Relaxed structures: Pn-3m Cu2O(110) on Pbcn CaB2O4(001)

2 cells of Cu2O(110) on 1 of CaB2O4(001), with [001] along [010]; the film is strained by +0.9% and −3.1% in the plane and +1.9% along its normal. The learned potential PET-MAD placed the film on the substrate, for up to three pairs of terminations. DFT then relaxed up to 6 Å on each side of the interface, with the rest of the substrate held and the rest of the film rigid, and the same atoms of each slab alone.

The interface (24 B, 12 Ca, 64 Cu and 80 O atoms), relaxed in r2SCAN+rVV10:
180
Lattice="4.2764 0 0 0 11.6217 0 0 0 56" pbc="T T F"
O 1.143 0.951 7.239
B 1.548 2.208 7.213
O 2.939 2.421 7.24
O 0.8 3.383 7.241
B 3.686 3.597 7.212
O 3.28 4.854 7.233
Ca 3.379 0.091 7.979
Ca 1.238 5.715 7.975
O 0.584 8.207 8.172
O 2.722 9.221 8.176
B 3.49 8.093 8.48
B 1.351 9.335 8.483
O 3.035 6.958 8.978
O 0.894 10.467 8.984
O 1.158 4.804 10.05
O 3.296 1.006 10.051
B 2.865 2.239 10.272
B 0.726 3.57 10.27
O 1.483 2.417 10.413
O 3.622 3.392 10.413
Ca 3.125 5.844 11.002
Ca 0.986 11.585 11.004
O 3.606 8.224 11.699
O 1.468 9.208 11.704
B 0.714 8.051 11.803
B 2.852 9.381 11.803
O 1.151 6.813 11.962
O 3.289 10.62 11.962
O 0.988 1.002 13.101
O 3.126 4.809 13.101
B 1.423 2.235 13.303
B 3.561 3.575 13.303
O 2.809 2.413 13.434
O 0.671 3.398 13.434
Ca 3.301 0 14.058
Ca 1.163 5.811 14.058
O 0.671 8.224 14.682
O 2.809 9.209 14.682
B 3.561 8.046 14.813
B 1.423 9.386 14.813
O 3.126 6.813 15.014
O 0.988 10.62 15.014
O 3.289 1.002 16.154
O 1.151 4.809 16.154
B 2.853 2.235 16.355
B 0.715 3.575 16.355
O 1.467 2.413 16.486
O 3.605 3.398 16.486
Ca 0.975 0 17.11
Ca 3.114 5.811 17.11
O 3.605 8.224 17.734
O 1.467 9.209 17.734
B 0.715 8.046 17.865
B 2.853 9.386 17.865
O 1.151 6.813 18.067
O 3.289 10.62 18.067
O 0.975 1.016 19.201
O 3.119 4.825 19.224
B 1.41 2.25 19.4
B 3.55 3.587 19.408
O 2.796 2.427 19.514
O 0.657 3.408 19.546
Ca 3.287 0.022 20.146
Ca 1.164 5.805 20.181
O 0.642 8.225 20.78
O 2.781 9.198 20.779
B 3.537 8.043 20.937
B 1.398 9.384 20.911
O 0.971 10.626 21.101
O 3.112 6.81 21.18
O 3.339 1.086 22.205
O 1.189 4.777 22.291
B 2.892 2.272 22.582
B 0.754 3.567 22.614
O 1.509 2.414 22.779
O 3.647 3.416 22.809
Ca 0.967 0.009 23.158
Ca 3.143 5.777 23.234
O 1.422 9.225 23.682
O 3.568 8.249 23.796
B 0.676 8.087 23.93
B 2.789 9.392 23.873
O 3.216 10.659 23.923
O 1.141 6.845 24.112
Cu 3.222 11.616 25.543
Cu 2.211 6.858 25.748
O 1.725 4.076 26.324
O 1.891 9.696 26.516
Cu 0.739 2.59 26.628
O 4.031 1.054 26.821
Cu 0.508 5.371 26.771
O 3.753 6.925 26.799
Cu 0.62 8.405 26.907
Cu 0.969 11.245 26.862
Cu 2.629 4.007 27.927
Cu 2.805 9.757 28.097
Cu 2.812 1.136 28.209
Cu 2.685 6.886 28.302
O 1.636 1.17 29.634
Cu 0.453 2.577 29.633
O 3.524 3.962 29.564
Cu 0.383 5.402 29.66
O 1.519 6.846 29.722
Cu 0.475 8.351 29.729
O 3.712 9.861 29.693
Cu 0.551 11.316 29.701
Cu 2.629 1.101 31.171
Cu 2.63 4.006 31.17
Cu 2.629 6.912 31.171
Cu 2.63 9.817 31.17
O 3.651 1.101 32.699
Cu 0.489 2.557 32.698
O 1.609 4.006 32.699
Cu 0.489 5.456 32.699
O 3.651 6.912 32.699
Cu 0.489 8.367 32.698
O 1.609 9.817 32.699
Cu 0.489 11.267 32.699
Cu 2.63 1.101 34.226
Cu 2.629 4.006 34.227
Cu 2.63 6.912 34.226
Cu 2.629 9.817 34.227
O 1.609 1.101 35.755
Cu 0.489 2.551 35.755
O 3.651 4.007 35.755
Cu 0.489 5.462 35.754
O 1.609 6.912 35.755
Cu 0.489 8.362 35.755
O 3.651 9.818 35.755
Cu 0.489 11.273 35.754
Cu 2.629 1.101 37.283
Cu 2.63 4.006 37.282
Cu 2.629 6.912 37.283
Cu 2.63 9.817 37.282
O 3.651 1.101 38.811
Cu 0.489 2.557 38.81
O 1.609 4.006 38.811
Cu 0.489 5.456 38.811
O 3.651 6.912 38.811
Cu 0.489 8.367 38.81
O 1.609 9.817 38.811
Cu 0.489 11.267 38.811
Cu 2.63 1.101 40.338
Cu 2.629 4.006 40.339
Cu 2.63 6.912 40.338
Cu 2.629 9.817 40.339
O 1.609 1.101 41.867
Cu 0.489 2.551 41.867
O 3.651 4.007 41.866
Cu 0.489 5.462 41.865
O 1.609 6.912 41.867
Cu 0.489 8.362 41.867
O 3.651 9.818 41.866
Cu 0.489 11.273 41.865
Cu 2.629 1.101 43.395
Cu 2.63 4.006 43.394
Cu 2.629 6.912 43.395
Cu 2.63 9.817 43.394
O 3.606 1.105 44.942
Cu 0.432 2.573 44.896
O 1.573 4.011 44.878
Cu 0.43 5.447 44.901
O 3.606 6.916 44.942
Cu 0.432 8.384 44.896
O 1.573 9.822 44.878
Cu 0.43 11.257 44.901
Cu 2.763 4.005 46.287
Cu 2.763 9.816 46.287
Cu 2.576 1.102 46.483
Cu 2.576 6.913 46.483
Cu 0.357 2.463 47.821
Cu 0.358 5.551 47.815
Cu 0.357 8.274 47.821
Cu 0.358 11.362 47.815
O 3.643 4.007 47.932
O 3.643 9.818 47.932
O 1.528 1.103 47.972
O 1.528 6.913 47.972
Cu 1.918 4.01 48.674
Cu 1.918 9.821 48.674

The strained slab of Pn-3m Cu2O(110) alone (64 Cu and 32 O atoms), relaxed in r2SCAN+rVV10:
96
Lattice="4.2764 0 0 0 11.6217 0 0 0 35.84" pbc="T T F"
Cu 2.053 6.597 6.537
Cu 2.685 11.268 6.755
O 1.619 3.987 7.21
O 3.745 6.88 7.242
O 1.657 9.776 7.208
O 3.726 1.091 7.276
Cu 0.541 8.35 7.3
Cu 0.545 2.547 7.405
Cu 0.385 5.288 7.381
Cu 0.548 11.238 7.729
Cu 2.606 3.986 8.742
Cu 2.676 1.197 8.815
Cu 2.655 9.693 8.787
Cu 2.856 6.918 8.897
O 1.613 1.11 10.333
Cu 0.479 2.559 10.321
O 3.631 4.013 10.289
Cu 0.504 5.447 10.303
O 1.657 6.882 10.306
Cu 0.529 8.33 10.325
O 3.684 9.784 10.323
Cu 0.512 11.259 10.355
Cu 2.652 1.088 11.837
Cu 2.652 3.994 11.836
Cu 2.652 6.899 11.837
Cu 2.652 9.805 11.836
O 3.674 1.088 13.364
Cu 0.512 2.544 13.363
O 1.631 3.994 13.364
Cu 0.512 5.444 13.364
O 3.674 6.899 13.364
Cu 0.512 8.355 13.363
O 1.631 9.805 13.364
Cu 0.512 11.255 13.364
Cu 2.652 1.088 14.892
Cu 2.652 3.994 14.893
Cu 2.652 6.899 14.892
Cu 2.652 9.805 14.893
O 1.631 1.088 16.42
Cu 0.512 2.538 16.42
O 3.674 3.994 16.42
Cu 0.512 5.449 16.419
O 1.631 6.899 16.42
Cu 0.512 8.349 16.42
O 3.674 9.805 16.42
Cu 0.512 11.26 16.419
Cu 2.652 1.088 17.948
Cu 2.652 3.994 17.948
Cu 2.652 6.899 17.948
Cu 2.652 9.805 17.948
O 3.674 1.088 19.476
Cu 0.512 2.544 19.475
O 1.631 3.994 19.476
Cu 0.512 5.444 19.476
O 3.674 6.899 19.476
Cu 0.512 8.355 19.475
O 1.631 9.805 19.476
Cu 0.512 11.255 19.476
Cu 2.652 1.088 21.003
Cu 2.652 3.994 21.004
Cu 2.652 6.899 21.003
Cu 2.652 9.805 21.004
O 1.631 1.088 22.532
Cu 0.512 2.538 22.532
O 3.674 3.994 22.532
Cu 0.512 5.449 22.531
O 1.631 6.899 22.532
Cu 0.512 8.349 22.532
O 3.674 9.805 22.532
Cu 0.512 11.26 22.531
Cu 2.652 1.088 24.06
Cu 2.652 3.994 24.059
Cu 2.652 6.899 24.06
Cu 2.652 9.805 24.059
O 1.595 3.998 25.543
O 1.595 9.809 25.543
O 3.629 1.093 25.607
Cu 0.455 2.56 25.561
Cu 0.453 5.434 25.566
O 3.629 6.904 25.607
Cu 0.455 8.371 25.561
Cu 0.453 11.245 25.566
Cu 2.785 3.992 26.952
Cu 2.785 9.803 26.952
Cu 2.599 1.089 27.149
Cu 2.599 6.9 27.149
Cu 0.38 2.451 28.486
Cu 0.381 5.538 28.481
Cu 0.38 8.262 28.486
Cu 0.381 11.349 28.481
O 1.55 1.09 28.637
O 3.666 3.995 28.597
O 1.55 6.901 28.637
O 3.666 9.806 28.597
Cu 1.941 3.998 29.339
Cu 1.941 9.808 29.339
